Relaxed structures from a DFT study of interstitial Pt inside the layer in free-standing monolayer 2H-MoS2

They can include metastable forms and reference structures, such as a clean host or a free molecule. Learned potentials proposed many of the starting structures, and made any amorphous part.

A slab (Mo36PtS72, charge +1, net moment 1 μB), relaxed in HSE06:
109
Lattice="18.902 0 0 -9.451 16.3696 0 0 0 19" pbc="T T F"
S 9.475 1.833 7.948
S 0.051 1.939 7.944
S 1.645 4.649 7.928
S 7.919 4.581 7.949
S -1.557 4.714 7.879
S -3.166 7.307 7.948
S 0.017 7.319 7.945
S 3.182 7.309 7.944
S 6.337 7.307 7.948
S 9.47 7.305 7.949
S 12.6 7.288 7.95
S -4.724 10.003 7.946
S -1.582 9.989 7.941
S 1.548 9.978 7.938
S 4.707 9.985 7.943
S 3.038 12.636 7.932
S -6.231 12.713 7.946
S -3.11 12.695 7.941
S -0.03 12.688 7.936
S 4.398 15.299 7.857
S -7.545 15.396 7.937
S -4.505 15.42 7.907
S -1.524 15.437 7.934
S 1.475 15.418 7.937
S 7.508 15.358 7.902
S 15.804 1.736 8.022
S 6.384 1.843 7.951
S 12.586 1.812 7.956
S 3.287 1.873 7.976
S 14.184 4.533 7.96
S 4.792 4.596 7.951
S 11.043 4.566 7.952
S 7.882 10.034 7.953
S 11.019 10.036 7.955
S 6.192 12.677 7.951
S 9.447 12.813 7.975
Pt 0.946 0.347 9.5
Mo 17.47 0.612 9.5
Mo 11.037 2.74 9.5
Mo 14.161 2.709 9.5
Mo 4.832 2.78 9.5
Mo 7.931 2.759 9.5
Mo 1.689 2.911 9.5
Mo -1.546 3.064 9.5
Mo -3.146 5.501 9.5
Mo 0.036 5.528 9.5
Mo 3.203 5.516 9.5
Mo 6.352 5.499 9.5
Mo 9.48 5.488 9.5
Mo 12.616 5.468 9.5
Mo -4.734 8.2 9.5
Mo -1.575 8.195 9.5
Mo 1.588 8.195 9.5
Mo 4.747 8.195 9.5
Mo 7.9 8.217 9.5
Mo 11.034 8.21 9.5
Mo -6.282 10.917 9.5
Mo -3.14 10.893 9.5
Mo -0.018 10.885 9.5
Mo 3.103 10.859 9.5
Mo 6.264 10.889 9.5
Mo 9.445 10.962 9.5
Mo 4.549 13.544 9.5
Mo -7.774 13.615 9.5
Mo -4.634 13.624 9.5
Mo -1.559 13.616 9.5
Mo 1.507 13.589 9.5
Mo 7.737 13.602 9.5
Mo 5.806 16.078 9.5
Mo -5.954 16.322 9.5
Mo 3.004 16.323 9.5
Mo -3.03 16.363 9.5
Mo -0.013 16.364 9.5
S 15.804 1.736 10.978
S 6.384 1.843 11.049
S 12.586 1.812 11.044
S 3.287 1.873 11.024
S 14.184 4.533 11.04
S 4.792 4.596 11.049
S 11.043 4.566 11.048
S 12.6 7.288 11.05
S 7.882 10.034 11.047
S 11.019 10.036 11.044
S 6.192 12.677 11.049
S 9.447 12.813 11.025
S 9.475 1.833 11.052
S 0.051 1.939 11.055
S 1.645 4.649 11.072
S 7.919 4.581 11.051
S -1.557 4.714 11.121
S -3.166 7.307 11.051
S 0.017 7.319 11.055
S 3.182 7.309 11.056
S 6.337 7.307 11.052
S 9.47 7.305 11.051
S -4.724 10.003 11.054
S -1.582 9.989 11.059
S 1.548 9.978 11.062
S 4.707 9.985 11.056
S 3.038 12.636 11.068
S -6.231 12.713 11.053
S -3.11 12.695 11.059
S -0.03 12.688 11.063
S 4.398 15.299 11.143
S -7.545 15.396 11.062
S -4.505 15.42 11.092
S -1.524 15.437 11.065
S 1.475 15.418 11.063
S 7.508 15.358 11.098

A slab (Mo36PtS72, charge +1, net moment 1 μB), relaxed in HSE06:
109
Lattice="18.902 0 0 -9.451 16.3696 0 0 0 19" pbc="T T F"
S 0.036 2.111 7.542
S -1.577 4.833 7.531
S 4.478 15.319 7.531
S 7.641 15.283 7.542
S 12.557 1.823 7.626
S 15.787 1.798 7.568
S 14.151 4.583 7.626
S 9.41 1.825 7.71
S 7.864 4.547 7.745
S 1.636 4.624 7.72
S 10.999 4.563 7.689
S 3.18 7.289 7.735
S 9.445 7.286 7.745
S 12.575 7.307 7.71
S -3.178 7.374 7.671
S 0.029 7.374 7.683
S -1.589 10.043 7.714
S 1.567 10.009 7.708
S 4.729 9.971 7.735
S 6.265 12.641 7.72
S -0.041 12.724 7.714
S 3.08 12.657 7.683
S 1.476 15.435 7.671
S 6.274 1.81 7.798
S 4.739 4.511 7.787
S 6.316 7.267 7.756
S -4.74 10.041 7.753
S 7.914 10.01 7.787
S 11.021 10.031 7.798
S -3.17 12.743 7.788
S -1.615 15.454 7.753
S 3.146 1.715 7.913
S -6.3 12.753 7.921
S 9.539 12.787 7.913
S -4.743 15.449 7.921
S -7.82 15.428 8.158
Mo 17.658 0.718 8.957
Mo 14.178 2.728 9.118
Mo -1.541 3.127 9.079
Mo 5.972 16.141 9.079
Mo 11.027 2.728 9.219
Mo -3.168 5.536 9.179
Mo 12.602 5.456 9.219
Mo 0.008 5.568 9.218
Mo -1.575 8.224 9.243
Mo 1.542 13.622 9.243
Mo 4.633 13.578 9.218
Mo 3.073 16.345 9.179
Mo 9.433 0 9.26
Mo 7.881 2.735 9.302
Mo 1.594 2.847 9.29
Mo 3.169 5.493 9.3
Mo 6.311 5.456 9.311
Mo 9.454 5.455 9.276
Mo -4.735 8.2 9.26
Mo 1.588 8.217 9.266
Mo 4.734 8.18 9.296
Mo 7.881 8.176 9.311
Mo 11.023 8.177 9.302
Mo -3.137 10.908 9.308
Mo -0.003 10.915 9.268
Mo 3.129 10.886 9.266
Mo 6.278 10.879 9.3
Mo -1.564 13.632 9.308
Mo 7.783 13.566 9.29
Mo 6.351 0.001 9.365
Mo 4.736 2.721 9.379
Mo -6.277 10.869 9.365
Mo 9.462 10.907 9.379
Mo -4.656 13.601 9.429
Mo -7.756 13.587 9.613
Mo -6.194 16.292 9.613
Pt -8.915 16.059 10.176
S 15.883 1.743 10.511
S 12.649 1.82 10.712
S 14.199 4.505 10.712
S 9.49 1.825 10.808
S -0.04 1.981 10.779
S 11.054 4.531 10.785
S 1.558 4.65 10.822
S 7.901 4.553 10.846
S -1.596 4.715 10.779
S 12.616 7.238 10.808
S -3.158 7.294 10.78
S 0 7.334 10.801
S 3.15 7.305 10.842
S 9.459 7.251 10.847
S -1.555 9.993 10.829
S 1.566 10.009 10.826
S 4.699 9.989 10.842
S 0.02 12.72 10.829
S 3.1 12.702 10.801
S 6.203 12.696 10.822
S 4.57 15.394 10.779
S 7.715 15.413 10.779
S 1.556 15.458 10.78
S 6.35 1.841 10.9
S 4.736 4.58 10.875
S 6.306 7.272 10.857
S -4.682 9.947 10.866
S 11.031 9.95 10.9
S 7.853 9.978 10.875
S -3.057 12.678 10.909
S -1.504 15.451 10.866
S 3.136 1.907 10.957
S -6.148 12.56 11.003
S 9.368 12.7 10.957
S -4.5 15.413 11.003
S -7.291 15.122 11.47

A slab (Mo36PtS72), relaxed in HSE06:
109
Lattice="18.902 0 0 -9.451 16.3696 0 0 0 19" pbc="T T F"
S 9.472 1.832 7.95
S 0.054 2.018 7.946
S -1.563 4.739 7.884
S 1.644 4.702 7.922
S -3.166 7.324 7.948
S 0.013 7.345 7.945
S 3.18 7.337 7.944
S -4.725 10.008 7.945
S -1.583 10.006 7.942
S 1.548 9.999 7.939
S 4.705 9.998 7.943
S -6.245 12.713 7.94
S -3.119 12.705 7.945
S -0.028 12.702 7.938
S 3.048 12.65 7.934
S 4.425 15.307 7.861
S -4.532 15.418 7.904
S -1.53 15.442 7.936
S 1.485 15.426 7.939
S 7.571 15.36 7.915
S 15.808 1.733 8.026
S 6.371 1.839 7.955
S 12.595 1.813 7.956
S 3.272 1.877 7.984
S 14.188 4.537 7.96
S 4.779 4.602 7.956
S 7.911 4.576 7.952
S 11.043 4.561 7.954
S 6.328 7.305 7.951
S 9.467 7.296 7.951
S 12.602 7.284 7.951
S 7.869 10.017 7.954
S 11.024 10.02 7.959
S 6.21 12.682 7.954
S 9.443 12.757 7.97
S -7.636 15.394 7.972
Pt 0.977 0.464 9.504
Mo 17.514 0.621 9.501
Mo 11.04 2.736 9.5
Mo 14.171 2.711 9.5
Mo 4.817 2.78 9.502
Mo 7.925 2.754 9.501
Mo 1.695 2.98 9.502
Mo -1.558 3.079 9.501
Mo -3.149 5.521 9.5
Mo 6.344 5.497 9.502
Mo 9.476 5.48 9.501
Mo 12.618 5.464 9.5
Mo 0.033 5.56 9.501
Mo 3.196 5.551 9.502
Mo -4.733 8.207 9.5
Mo -1.578 8.215 9.501
Mo 1.585 8.22 9.502
Mo 4.744 8.21 9.502
Mo 7.894 8.206 9.501
Mo 11.034 8.198 9.501
Mo -6.277 10.917 9.501
Mo -3.144 10.901 9.501
Mo -0.019 10.902 9.501
Mo 3.105 10.874 9.501
Mo 6.258 10.892 9.501
Mo 9.437 10.932 9.501
Mo -7.813 13.547 9.501
Mo -4.652 13.629 9.5
Mo -1.56 13.624 9.501
Mo 1.513 13.6 9.501
Mo 4.565 13.553 9.501
Mo 7.778 13.578 9.501
Mo 5.845 16.078 9.5
Mo -5.967 16.311 9.501
Mo 3.021 16.326 9.5
Mo -3.045 16.355 9.501
Mo -0.013 16.366 9.5
S 15.808 1.733 10.974
S 6.371 1.839 11.047
S 12.595 1.813 11.044
S 3.272 1.876 11.019
S 14.188 4.536 11.04
S 4.779 4.602 11.047
S 7.911 4.575 11.05
S 11.044 4.561 11.047
S 12.603 7.284 11.05
S 7.869 10.017 11.049
S 11.024 10.02 11.043
S 6.209 12.683 11.048
S 9.443 12.757 11.032
S -7.632 15.393 11.032
S 9.473 1.832 11.051
S 0.052 2.02 11.059
S -1.564 4.738 11.117
S 1.643 4.703 11.082
S -3.167 7.323 11.054
S 0.012 7.345 11.057
S 3.18 7.337 11.06
S 6.329 7.305 11.053
S 9.467 7.296 11.051
S -4.724 10.008 11.056
S -1.584 10.006 11.06
S 1.547 9.999 11.064
S 4.705 9.998 11.06
S -6.245 12.713 11.061
S -3.119 12.705 11.056
S -0.028 12.703 11.064
S 3.048 12.651 11.068
S 4.425 15.307 11.139
S -4.531 15.418 11.097
S -1.53 15.442 11.065
S 1.485 15.426 11.061
S 7.569 15.36 11.087

A slab (Mo36PtS72, net moment 2 μB), relaxed in HSE06:
109
Lattice="18.902 0 0 -9.451 16.3696 0 0 0 19" pbc="T T F"
S -1.572 4.834 7.532
S 4.48 15.315 7.533
S 12.56 1.821 7.622
S 15.794 1.794 7.59
S 0.027 2.089 7.571
S 14.154 4.582 7.621
S 7.657 15.301 7.571
S 9.411 1.826 7.699
S 7.859 4.547 7.738
S 1.629 4.623 7.716
S 10.997 4.564 7.68
S 3.179 7.288 7.73
S 9.442 7.289 7.738
S 12.575 7.307 7.699
S -3.174 7.374 7.66
S 0.031 7.376 7.675
S -4.734 10.036 7.738
S -1.583 10.041 7.7
S 1.57 10.007 7.699
S 4.729 9.973 7.73
S 6.262 12.647 7.716
S -0.036 12.721 7.7
S 3.079 12.655 7.675
S 1.479 15.432 7.66
S -1.607 15.451 7.738
S 6.273 1.81 7.791
S 4.73 4.512 7.783
S 6.312 7.268 7.751
S 7.909 10.017 7.783
S 11.019 10.032 7.791
S -3.159 12.737 7.773
S 3.151 1.693 7.918
S -6.281 12.741 7.906
S 9.56 12.794 7.918
S -4.724 15.439 7.906
S -7.801 15.417 8.159
Mo 17.64 0.729 9.017
Mo 14.173 2.73 9.119
Mo -1.546 3.142 9.096
Mo 5.958 16.137 9.097
Mo 9.436 -0.002 9.247
Mo 11.025 2.728 9.209
Mo -3.169 5.543 9.173
Mo 12.601 5.458 9.209
Mo 0.004 5.581 9.216
Mo -4.732 8.199 9.247
Mo -1.572 8.227 9.232
Mo 1.54 13.618 9.232
Mo 4.62 13.576 9.217
Mo 3.067 16.342 9.173
Mo 7.882 2.734 9.291
Mo 1.599 2.857 9.293
Mo 3.165 5.496 9.297
Mo 6.307 5.456 9.304
Mo 9.451 5.456 9.266
Mo 1.587 8.219 9.259
Mo 4.731 8.182 9.291
Mo 7.88 8.18 9.304
Mo 11.025 8.177 9.291
Mo -3.129 10.903 9.293
Mo -0.001 10.914 9.256
Mo 3.127 10.886 9.259
Mo 6.273 10.88 9.298
Mo -1.556 13.628 9.293
Mo 7.776 13.556 9.293
Mo 4.735 2.722 9.371
Mo -6.265 10.862 9.353
Mo 9.462 10.907 9.371
Mo -4.639 13.591 9.417
Mo -3.088 16.364 9.353
Mo -7.722 13.568 9.605
Mo -6.16 16.273 9.605
Pt -8.859 16.027 10.124
S 15.861 1.756 10.533
S 12.641 1.82 10.705
S 14.196 4.513 10.705
S 9.489 1.823 10.796
S -0.075 1.991 10.776
S 11.051 4.533 10.773
S 7.899 4.551 10.836
S -1.599 4.739 10.781
S 1.552 4.655 10.829
S 12.617 7.24 10.796
S -3.157 7.3 10.77
S 0 7.344 10.796
S 3.148 7.308 10.837
S 6.304 7.273 10.849
S 9.459 7.253 10.836
S -1.551 9.993 10.818
S 1.565 10.01 10.817
S 4.696 9.989 10.837
S 0.021 12.716 10.818
S 3.091 12.698 10.796
S 6.196 12.697 10.829
S 4.548 15.385 10.781
S 7.691 15.438 10.777
S 1.551 15.454 10.77
S 6.35 1.838 10.887
S 3.142 1.886 10.949
S 4.732 4.579 10.868
S -4.674 9.941 10.853
S 7.851 9.982 10.868
S 11.035 9.951 10.887
S -3.044 12.67 10.895
S 9.389 12.704 10.949
S -1.495 15.446 10.853
S -6.122 12.546 10.995
S -4.475 15.399 10.995
S -7.267 15.108 11.468

A slab (Mo36PtS72, charge -2), relaxed in HSE06:
109
Lattice="18.902 0 0 -9.451 16.3696 0 0 0 19" pbc="T T F"
Pt 0.584 0.337 7.487
S -0.125 2.394 7.871
S -7.44 15.064 7.87
S 3.123 1.803 8.243
S 6.307 1.805 8.317
S 15.707 1.809 8.33
S 4.717 4.56 8.317
S -1.642 4.667 8.346
S 1.567 4.661 8.289
S -6.23 12.614 8.346
S 9.42 12.698 8.33
S -4.631 15.396 8.289
S 9.453 1.811 8.365
S 12.589 1.82 8.372
S 7.874 4.546 8.36
S 11.022 4.549 8.387
S 14.161 4.572 8.387
S -3.162 7.307 8.409
S -0.014 7.334 8.369
S 3.146 7.318 8.355
S 6.295 7.281 8.365
S 9.451 7.271 8.387
S 12.603 7.277 8.413
S -4.704 9.978 8.409
S -1.566 10.009 8.405
S 1.577 10.023 8.387
S 4.722 10.015 8.374
S 7.871 9.992 8.372
S 11.04 9.977 8.387
S -3.106 12.691 8.369
S 0.018 12.724 8.387
S 3.155 12.734 8.385
S 6.292 12.733 8.362
S -1.54 15.435 8.355
S 1.584 15.451 8.374
S 4.722 15.452 8.362
S 7.904 15.477 8.378
Mo 1.482 2.778 9.732
Mo -6.304 16.264 9.732
Mo 4.701 2.714 9.826
Mo -1.604 2.786 9.8
Mo -7.841 13.587 9.8
Mo 15.743 0.002 9.898
Mo 7.859 2.717 9.893
Mo 11.015 2.724 9.923
Mo 14.167 2.737 9.908
Mo 6.283 5.447 9.893
Mo 9.438 5.449 9.925
Mo -3.173 5.493 9.946
Mo -0.009 5.504 9.879
Mo 3.147 5.48 9.871
Mo 12.589 5.454 9.947
Mo 1.575 8.203 9.925
Mo 4.722 8.193 9.915
Mo 7.867 8.177 9.923
Mo 11.018 8.175 9.947
Mo -6.28 10.875 9.946
Mo 0.011 10.92 9.947
Mo 3.156 10.92 9.934
Mo 6.299 10.916 9.918
Mo 9.454 10.901 9.908
Mo -4.689 13.61 9.879
Mo -1.559 13.632 9.925
Mo 1.584 13.643 9.934
Mo 4.731 13.644 9.925
Mo 7.873 13.633 9.898
Mo -3.132 16.355 9.871
Mo 0.006 16.362 9.915
Mo 3.152 16.367 9.918
Mo 0.029 0.017 9.974
Mo -4.724 8.186 9.969
Mo -1.573 8.201 9.953
Mo -3.135 10.907 9.953
S 3.066 1.77 11.272
S -0.019 1.876 11.334
S -7.836 15.415 11.334
S 6.246 1.81 11.406
S 15.782 1.839 11.412
S -1.566 4.546 11.428
S 1.565 4.508 11.368
S 4.691 4.504 11.406
S 7.843 4.528 11.449
S -6.297 12.74 11.428
S 9.484 12.748 11.411
S -4.764 15.47 11.368
S 9.426 1.815 11.457
S 12.603 1.818 11.462
S 11.004 4.534 11.48
S 14.169 4.535 11.483
S -3.144 7.284 11.513
S 0.014 7.274 11.475
S 3.15 7.264 11.453
S 6.285 7.256 11.457
S 9.429 7.263 11.48
S 12.587 7.267 11.502
S -4.715 10.005 11.513
S -1.559 10.013 11.505
S 1.589 10.007 11.487
S 4.734 10.004 11.472
S 7.876 10.006 11.462
S 11.012 10.003 11.483
S -3.145 12.745 11.475
S 0.01 12.742 11.487
S 3.164 12.74 11.48
S 6.319 12.737 11.464
S -1.585 15.466 11.453
S 1.58 15.467 11.472
S 4.739 15.474 11.464
S 7.878 15.461 11.46

A slab (Mo36PtS72, charge +2), relaxed in rev-vdW-DF2:
109
Lattice="19.0201 0 0 -9.5101 16.4719 0 0 0 19" pbc="T T F"
S 15.877 1.814 7.549
S 0.021 2.119 7.515
S -1.593 4.865 7.504
S 4.5 15.419 7.505
S 7.686 15.394 7.516
S 12.629 1.835 7.609
S 14.235 4.618 7.608
S 9.467 1.837 7.693
S 1.645 4.632 7.713
S 7.913 4.576 7.728
S 11.064 4.593 7.672
S 3.203 7.325 7.723
S 6.358 7.311 7.739
S 9.504 7.331 7.728
S -3.199 7.423 7.656
S 0.034 7.412 7.671
S 12.652 7.355 7.693
S 4.768 10.035 7.724
S -4.769 10.105 7.737
S -1.596 10.104 7.702
S 1.583 10.068 7.696
S 3.108 12.737 7.672
S 6.321 12.732 7.714
S -0.038 12.802 7.702
S -1.625 15.549 7.737
S 1.483 15.531 7.656
S 6.317 1.821 7.778
S 4.772 4.536 7.77
S 7.968 10.071 7.77
S 11.092 10.091 7.779
S -3.191 12.824 7.775
S 3.167 1.734 7.887
S -6.338 12.831 7.903
S 9.591 12.862 7.887
S -4.771 15.545 7.903
S -7.892 15.537 8.156
Mo 17.74 0.739 8.96
Mo 14.258 2.749 9.119
Mo -1.562 3.167 9.08
Mo 5.987 16.241 9.081
Mo 11.091 2.747 9.223
Mo 12.677 5.493 9.223
Mo -3.19 5.571 9.183
Mo 0.009 5.589 9.224
Mo -1.584 8.27 9.249
Mo 1.556 13.709 9.25
Mo 4.675 13.67 9.225
Mo 3.091 16.449 9.184
Mo 9.49 0.002 9.265
Mo 1.595 2.829 9.294
Mo 7.929 2.753 9.306
Mo 3.193 5.511 9.308
Mo 6.352 5.49 9.316
Mo 9.511 5.49 9.28
Mo 4.771 8.227 9.304
Mo 7.932 8.226 9.317
Mo 11.091 8.229 9.306
Mo 1.602 8.261 9.274
Mo 14.253 8.252 9.265
Mo -3.157 10.976 9.315
Mo 0.001 10.981 9.277
Mo 3.157 10.954 9.275
Mo 6.334 10.951 9.308
Mo -1.574 13.718 9.315
Mo 7.858 13.675 9.294
Mo 6.39 0.005 9.369
Mo 4.77 2.734 9.382
Mo 12.7 10.935 9.369
Mo 9.527 10.974 9.383
Mo -4.689 13.689 9.437
Mo -7.809 13.672 9.616
Mo -6.235 16.399 9.616
Pt -8.963 16.156 10.132
S 15.968 1.762 10.533
S 12.723 1.834 10.736
S 14.284 4.537 10.736
S 9.548 1.838 10.834
S -0.059 1.989 10.813
S 11.12 4.561 10.81
S -1.612 4.744 10.813
S 1.564 4.655 10.843
S -3.18 7.34 10.806
S 12.692 7.284 10.834
S 0.003 7.371 10.828
S 3.128 12.783 10.828
S 6.26 12.789 10.843
S 4.596 15.496 10.814
S 7.759 15.529 10.813
S 1.563 15.556 10.806
S 6.392 1.852 10.927
S 4.771 4.603 10.903
S 7.951 4.581 10.873
S 3.173 7.341 10.869
S 6.349 7.316 10.886
S 9.518 7.296 10.873
S -4.712 10.009 10.893
S 7.91 10.038 10.904
S 11.102 10.01 10.928
S -1.562 10.053 10.857
S 1.582 10.068 10.854
S 4.74 10.053 10.87
S -3.078 12.758 10.937
S 0.023 12.799 10.857
S -1.514 15.549 10.892
S 3.158 1.922 10.985
S -6.191 12.637 11.031
S 9.424 12.776 10.985
S -4.529 15.515 11.031
S -7.348 15.224 11.496

A slab (Mo36PtS72, charge +1, net moment 1 μB), relaxed in r2SCAN+rVV10:
109
Lattice="19.0338 0 0 -9.5169 16.4837 0 0 0 19" pbc="T T F"
S 0.037 2.112 7.529
S -1.588 4.858 7.52
S 4.516 15.43 7.521
S 7.706 15.395 7.53
S 12.648 1.834 7.619
S 15.893 1.813 7.558
S 14.253 4.613 7.619
S 9.479 1.838 7.703
S 7.921 4.577 7.738
S 11.078 4.593 7.683
S 1.647 4.653 7.712
S 3.204 7.338 7.727
S 6.362 7.316 7.748
S 9.513 7.336 7.738
S -3.198 7.422 7.665
S 0.031 7.421 7.677
S 12.665 7.356 7.703
S 4.764 10.04 7.727
S -4.772 10.109 7.746
S -1.598 10.111 7.707
S 1.58 10.077 7.701
S 3.106 12.747 7.677
S 6.311 12.731 7.713
S -0.038 12.813 7.708
S 1.491 15.543 7.665
S -1.624 15.562 7.746
S 6.319 1.822 7.79
S 4.772 4.542 7.779
S 7.97 10.08 7.779
S 11.099 10.1 7.79
S -3.191 12.831 7.782
S 3.167 1.729 7.903
S -6.342 12.841 7.912
S 9.603 12.877 7.903
S -4.775 15.556 7.912
S -7.879 15.538 8.148
Mo 17.781 0.723 8.958
Mo 14.279 2.745 9.119
Mo -1.549 3.147 9.079
Mo 6.017 16.252 9.079
Mo 11.106 2.745 9.221
Mo 12.692 5.493 9.221
Mo -3.187 5.57 9.18
Mo 0.009 5.601 9.219
Mo -1.584 8.278 9.244
Mo 1.556 13.717 9.244
Mo 4.671 13.676 9.219
Mo 3.1 16.459 9.181
Mo 9.501 0 9.262
Mo 7.938 2.753 9.303
Mo 1.605 2.862 9.289
Mo 3.193 5.529 9.3
Mo 6.356 5.493 9.311
Mo 9.521 5.492 9.277
Mo 4.77 8.236 9.297
Mo 7.938 8.233 9.311
Mo 11.102 8.233 9.303
Mo -4.766 8.255 9.261
Mo 1.601 8.272 9.267
Mo -3.158 10.983 9.309
Mo -0.001 10.99 9.269
Mo 3.154 10.962 9.267
Mo 6.325 10.954 9.3
Mo -1.574 13.727 9.309
Mo 7.841 13.663 9.29
Mo 6.396 0.001 9.365
Mo 4.769 2.738 9.378
Mo -6.32 10.944 9.365
Mo 9.53 10.985 9.378
Mo -4.689 13.696 9.43
Mo -7.81 13.682 9.612
Mo -6.238 16.406 9.612
Pt -8.974 16.169 10.158
S 15.991 1.757 10.522
S 12.74 1.831 10.722
S 14.301 4.535 10.722
S 9.558 1.837 10.818
S -0.03 1.981 10.792
S 11.133 4.562 10.794
S -1.604 4.74 10.79
S 1.57 4.678 10.83
S -3.178 7.342 10.788
S 12.705 7.288 10.817
S 0.002 7.382 10.809
S -1.564 10.061 10.838
S 1.58 10.077 10.834
S 0.021 12.808 10.838
S 3.125 12.791 10.809
S 6.251 12.785 10.83
S 4.61 15.503 10.79
S 7.785 15.519 10.793
S 1.57 15.565 10.789
S 6.393 1.853 10.908
S 4.77 4.609 10.883
S 7.957 4.583 10.855
S 6.352 7.322 10.866
S 9.526 7.301 10.855
S 3.174 7.354 10.851
S -4.714 10.015 10.874
S 7.91 10.048 10.883
S 11.109 10.021 10.908
S 4.735 10.058 10.851
S -3.079 12.767 10.918
S -1.514 15.559 10.875
S 3.157 1.914 10.965
S -6.193 12.649 11.012
S 9.437 12.792 10.966
S -4.535 15.523 11.012
S -7.356 15.236 11.48

A slab (Mo36PtS72, charge +1, net moment 1 μB), relaxed in rev-vdW-DF2:
109
Lattice="19.0201 0 0 -9.5101 16.4719 0 0 0 19" pbc="T T F"
S 15.887 1.809 7.547
S 0.044 2.11 7.516
S -1.585 4.858 7.5
S 4.511 15.416 7.5
S 7.705 15.378 7.516
S 12.639 1.831 7.599
S 14.244 4.611 7.599
S -3.196 7.419 7.643
S 1.487 15.53 7.643
S 9.471 1.837 7.683
S 1.645 4.646 7.699
S 7.914 4.574 7.72
S 11.07 4.59 7.663
S 3.201 7.331 7.71
S 6.356 7.311 7.731
S 9.505 7.331 7.72
S 0.032 7.416 7.657
S 12.655 7.352 7.683
S 4.762 10.034 7.71
S -4.77 10.105 7.726
S -1.598 10.105 7.687
S 1.579 10.07 7.682
S 3.103 12.736 7.658
S 6.31 12.724 7.7
S -0.04 12.803 7.687
S -1.626 15.551 7.726
S 6.313 1.822 7.772
S 4.768 4.538 7.763
S 7.964 10.074 7.763
S 11.089 10.094 7.773
S -3.192 12.824 7.762
S 3.165 1.725 7.89
S -6.342 12.836 7.897
S 9.599 12.869 7.89
S -4.778 15.546 7.897
S -7.877 15.529 8.132
Mo 17.777 0.718 8.952
Mo 14.27 2.742 9.111
Mo -1.548 3.149 9.073
Mo 6.009 16.238 9.073
Mo 11.098 2.743 9.213
Mo 12.683 5.489 9.213
Mo -3.184 5.569 9.171
Mo 0.009 5.598 9.213
Mo -1.583 8.273 9.235
Mo 1.554 13.707 9.236
Mo 4.666 13.665 9.213
Mo 3.095 16.445 9.172
Mo 9.493 0 9.253
Mo 7.932 2.751 9.296
Mo 1.603 2.853 9.289
Mo 3.19 5.525 9.297
Mo 6.351 5.489 9.306
Mo 9.514 5.488 9.27
Mo 4.766 8.23 9.292
Mo 7.932 8.227 9.306
Mo 11.094 8.227 9.296
Mo -4.763 8.25 9.253
Mo 1.599 8.266 9.261
Mo 6.321 10.947 9.297
Mo -3.157 10.976 9.301
Mo -0.002 10.982 9.262
Mo 3.151 10.954 9.261
Mo -1.574 13.718 9.301
Mo 7.841 13.658 9.289
Mo 6.391 0.003 9.359
Mo 4.766 2.737 9.375
Mo 12.703 10.936 9.359
Mo 9.523 10.976 9.376
Mo -4.687 13.687 9.426
Mo -7.809 13.672 9.612
Mo -6.235 16.398 9.612
Pt -8.968 16.157 10.186
S 15.982 1.754 10.522
S 12.731 1.829 10.726
S 14.292 4.532 10.726
S 9.552 1.835 10.821
S -0.043 1.996 10.804
S 11.126 4.558 10.798
S -1.606 4.741 10.797
S 1.566 4.675 10.837
S -3.176 7.338 10.792
S 12.697 7.282 10.821
S 0.001 7.378 10.815
S -1.563 10.054 10.842
S 1.577 10.071 10.84
S 0.021 12.799 10.842
S 3.121 12.782 10.816
S 6.244 12.778 10.838
S 4.601 15.492 10.797
S 7.759 15.511 10.804
S 1.567 15.554 10.793
S 6.39 1.852 10.915
S 4.767 4.608 10.891
S 7.952 4.58 10.861
S 3.17 7.349 10.858
S 6.347 7.317 10.873
S 9.52 7.295 10.861
S -4.71 10.008 10.879
S 7.903 10.04 10.891
S 11.102 10.012 10.915
S 4.73 10.052 10.858
S -3.076 12.757 10.923
S -1.512 15.547 10.879
S 3.155 1.917 10.976
S -6.187 12.637 11.02
S 9.427 12.78 10.976
S -4.527 15.511 11.02
S -7.335 15.216 11.5
